Relaxed surfaces of V12Ge3P (Pmmm)

Miller indices refer to the conventional cell with roughly a = 4.7 Å, b = 4.7 Å, c = 9.5 Å. A slab's termination, or an adsorbate's site, needn't be the most stable one. Unless it was free, the lattice is the bulk crystal's, which may come from another functional.

A (001) slab (6 Ge, 2 P and 24 V atoms), relaxed in r2SCAN with the first 17 atoms held:
32
Lattice="6.6425 0 0 -0.0005 6.6425 0 0 0 23.9867" pbc="T T F"
V 1.66 1.661 6.172
Ge 3.349 3.349 7.097
Ge 6.614 6.614 7.097
V 4.082 0.809 7.372
V 5.881 2.512 7.372
V 0.809 4.082 7.372
V 2.511 5.882 7.372
V 4.981 4.982 8.287
V 1.66 1.661 8.4
P 3.321 0 9.566
V 5.791 0.852 9.566
V 4.173 2.47 9.566
P 0 3.321 9.566
V 2.469 4.173 9.566
V 0.851 5.791 9.566
V 1.66 1.661 10.706
V 4.981 4.982 10.706
Ge 0.013 0.013 11.852
V 4.144 0.816 11.873
V 5.819 2.505 11.873
Ge 3.308 3.308 11.852
V 0.816 4.144 11.873
V 2.505 5.82 11.873
V 4.981 4.982 13.102
V 1.66 1.661 13.265
V 5.838 0.766 14.155
V 4.126 2.556 14.155
V 2.555 4.126 14.155
V 0.765 5.838 14.155
Ge 3.3 0.021 14.361
Ge 0.021 3.3 14.361
V 4.981 4.982 15.328

A (001) slab with H added as an adsorbate (6 Ge, 1 H, 2 P and 24 V atoms), relaxed in r2SCAN with the first 17 atoms held:
33
Lattice="6.6425 0 0 -0.0005 6.6425 0 0 0 23.9867" pbc="T T F"
V 1.66 1.661 6.172
Ge 3.349 3.349 7.097
Ge 6.614 6.614 7.097
V 4.082 0.809 7.372
V 5.881 2.512 7.372
V 0.809 4.082 7.372
V 2.511 5.882 7.372
V 4.981 4.982 8.287
V 1.66 1.661 8.4
P 3.321 0 9.566
V 5.791 0.852 9.566
V 4.173 2.47 9.566
P 0 3.321 9.566
V 2.469 4.173 9.566
V 0.851 5.791 9.566
V 1.66 1.661 10.706
V 4.981 4.982 10.706
Ge 3.306 3.306 11.85
Ge 0.014 0.014 11.866
V 4.146 0.815 11.882
V 5.817 2.506 11.859
V 0.815 4.146 11.882
V 2.506 5.818 11.859
V 4.978 4.979 13.111
V 1.661 1.661 13.234
V 5.782 0.782 14.165
V 4.11 2.559 14.166
V 2.559 4.11 14.166
V 0.781 5.782 14.165
Ge 3.273 0.006 14.324
Ge 0.006 3.273 14.324
V 4.996 4.997 15.326
H 6.32 6.321 15.612

A (001) slab with H added as an adsorbate (6 Ge, 1 H, 2 P and 24 V atoms), relaxed in r2SCAN with the first 17 atoms held:
33
Lattice="6.6425 0 0 -0.0005 6.6425 0 0 0 23.9867" pbc="T T F"
V 4.981 4.982 6.139
Ge 3.301 0.02 7.122
Ge 0.02 3.301 7.122
V 5.837 0.77 7.297
V 4.126 2.552 7.297
V 2.551 4.127 7.297
V 0.769 5.837 7.297
V 1.66 1.661 8.209
V 4.981 4.982 8.364
Ge 0 0 9.569
V 4.133 0.812 9.624
V 5.83 2.509 9.624
Ge 3.321 3.321 9.569
V 0.812 4.133 9.624
V 2.509 5.83 9.624
V 1.66 1.661 10.781
V 4.981 4.982 10.781
P 3.331 6.633 11.847
V 5.805 0.851 11.93
V 4.16 2.471 11.907
P 6.631 3.333 11.866
V 2.471 4.159 11.93
V 0.851 5.804 11.905
V 1.664 1.659 13.08
V 4.98 4.982 13.167
V 4.081 0.787 14.093
V 5.88 2.463 14.106
V 0.859 4.086 14.104
V 2.534 5.883 14.092
Ge 6.636 6.586 14.347
Ge 3.378 3.327 14.351
V 1.646 1.674 15.299
H 0.338 2.987 15.564

A (001) slab with CO added as an adsorbate (1 C, 6 Ge, 1 O, 2 P and 24 V atoms), relaxed in r2SCAN with the first 17 atoms held:
34
Lattice="6.6425 0 0 -0.0005 6.6425 0 0 0 23.9867" pbc="T T F"
V 1.66 1.661 6.172
Ge 3.349 3.349 7.097
Ge 6.614 6.614 7.097
V 4.082 0.809 7.372
V 5.881 2.512 7.372
V 0.809 4.082 7.372
V 2.511 5.882 7.372
V 4.981 4.982 8.287
V 1.66 1.661 8.4
P 3.321 0 9.566
V 5.791 0.852 9.566
V 4.173 2.47 9.566
P 0 3.321 9.566
V 2.469 4.173 9.566
V 0.851 5.791 9.566
V 1.66 1.661 10.706
V 4.981 4.982 10.706
Ge 0.006 0.007 11.825
V 4.15 0.824 11.862
V 5.82 2.513 11.857
Ge 3.312 3.313 11.92
V 0.823 4.15 11.863
V 2.512 5.821 11.856
V 4.988 4.991 13.093
V 1.629 1.632 13.176
V 5.879 0.764 14.132
V 0.76 5.882 14.132
Ge 3.322 0.011 14.268
V 4.16 2.532 14.291
Ge 0.008 3.325 14.269
V 2.528 4.163 14.29
V 4.975 4.979 15.42
O 2.844 2.849 15.931
C 3.742 3.747 16.01

A (001) slab with CO added as an adsorbate (1 C, 6 Ge, 1 O, 2 P and 24 V atoms), relaxed in r2SCAN with the first 17 atoms held:
34
Lattice="6.6425 0 0 -0.0005 6.6425 0 0 0 23.9867" pbc="T T F"
V 1.66 1.661 6.172
Ge 3.349 3.349 7.097
Ge 6.614 6.614 7.097
V 4.082 0.809 7.372
V 5.881 2.512 7.372
V 0.809 4.082 7.372
V 2.511 5.882 7.372
V 4.981 4.982 8.287
V 1.66 1.661 8.4
P 3.321 0 9.566
V 5.791 0.852 9.566
V 4.173 2.47 9.566
P 0 3.321 9.566
V 2.469 4.173 9.566
V 0.851 5.791 9.566
V 1.66 1.661 10.706
V 4.981 4.982 10.706
Ge 0.014 0.011 11.846
V 4.158 0.806 11.851
V 5.827 2.511 11.851
Ge 3.321 3.303 11.882
V 0.822 4.15 11.866
V 2.513 5.811 11.883
V 4.977 4.995 13.081
V 1.621 1.676 13.244
V 5.863 0.75 14.18
V 2.506 4.176 14.168
V 0.724 5.893 14.188
Ge 3.312 0.018 14.297
V 4.141 2.573 14.262
Ge 0.005 3.357 14.276
V 4.927 4.936 15.467
C 3.903 3.294 15.994
O 4.056 3.991 17.019

A (001) slab with CO added as an adsorbate (1 C, 6 Ge, 1 O, 2 P and 24 V atoms), relaxed in r2SCAN with the first 17 atoms held:
34
Lattice="6.6425 0 0 -0.0005 6.6425 0 0 0 23.9867" pbc="T T F"
V 4.981 4.982 6.139
Ge 3.301 0.02 7.122
Ge 0.02 3.301 7.122
V 5.837 0.77 7.297
V 4.126 2.552 7.297
V 2.551 4.127 7.297
V 0.769 5.837 7.297
V 1.66 1.661 8.209
V 4.981 4.982 8.364
Ge 0 0 9.569
V 4.133 0.812 9.624
V 5.83 2.509 9.624
Ge 3.321 3.321 9.569
V 0.812 4.133 9.624
V 2.509 5.83 9.624
V 1.66 1.661 10.781
V 4.981 4.982 10.781
P 6.64 3.32 11.845
V 5.806 0.856 11.911
V 4.153 2.467 11.93
V 2.458 4.153 11.906
V 0.844 5.804 11.901
P 3.312 6.637 11.879
V 1.664 1.663 13.069
V 5.016 4.984 13.183
V 4.124 0.843 14.114
V 5.909 2.564 14.114
V 0.78 4.066 14.117
V 2.51 5.902 14.213
Ge 6.628 0.026 14.289
Ge 3.327 3.337 14.319
V 1.716 1.604 15.449
C 2.731 6.597 15.962
O 2.57 0.637 16.994

A (001) slab with OH added as an adsorbate (6 Ge, 1 H, 1 O, 2 P and 24 V atoms), relaxed in r2SCAN with the first 17 atoms held:
34
Lattice="6.6425 0 0 -0.0005 6.6425 0 0 0 23.9867" pbc="T T F"
V 1.66 1.661 6.172
Ge 3.349 3.349 7.097
Ge 6.614 6.614 7.097
V 4.082 0.809 7.372
V 5.881 2.512 7.372
V 0.809 4.082 7.372
V 2.511 5.882 7.372
V 4.981 4.982 8.287
V 1.66 1.661 8.4
P 3.321 0 9.566
V 5.791 0.852 9.566
V 4.173 2.47 9.566
P 0 3.321 9.566
V 2.469 4.173 9.566
V 0.851 5.791 9.566
V 1.66 1.661 10.706
V 4.981 4.982 10.706
Ge 3.308 3.309 11.84
Ge 0.011 0.011 11.88
V 4.144 0.804 11.878
V 5.82 2.504 11.871
V 0.804 4.144 11.878
V 2.504 5.82 11.871
V 4.984 4.985 13.128
V 1.644 1.644 13.206
V 5.761 0.798 14.183
V 4.092 2.566 14.161
V 2.566 4.092 14.162
V 0.798 5.761 14.184
Ge 3.275 0.002 14.303
Ge 0.002 3.275 14.302
V 4.998 4.998 15.356
O 6.392 6.392 15.839
H 0.159 0.154 16.609

A (001) slab with OH added as an adsorbate (6 Ge, 1 H, 1 O, 2 P and 24 V atoms), relaxed in r2SCAN with the first 17 atoms held:
34
Lattice="6.6425 0 0 -0.0005 6.6425 0 0 0 23.9867" pbc="T T F"
V 4.981 4.982 6.139
Ge 3.301 0.02 7.122
Ge 0.02 3.301 7.122
V 5.837 0.77 7.297
V 4.126 2.552 7.297
V 2.551 4.127 7.297
V 0.769 5.837 7.297
V 1.66 1.661 8.209
V 4.981 4.982 8.364
Ge 0 0 9.569
V 4.133 0.812 9.624
V 5.83 2.509 9.624
Ge 3.321 3.321 9.569
V 0.812 4.133 9.624
V 2.509 5.83 9.624
V 1.66 1.661 10.781
V 4.981 4.982 10.781
P 3.324 6.639 11.835
V 5.815 0.851 11.926
V 4.162 2.473 11.916
P 6.63 3.334 11.885
V 2.47 4.149 11.926
V 0.848 5.802 11.916
V 1.649 1.673 13.101
V 5.002 4.963 13.145
V 4.071 0.768 14.091
V 5.857 2.436 14.132
V 0.884 4.108 14.131
V 2.553 5.893 14.091
Ge 3.38 3.326 14.325
Ge 6.637 6.584 14.326
V 1.636 1.683 15.328
O 0.244 3.08 15.801
H 6.467 3.499 16.557
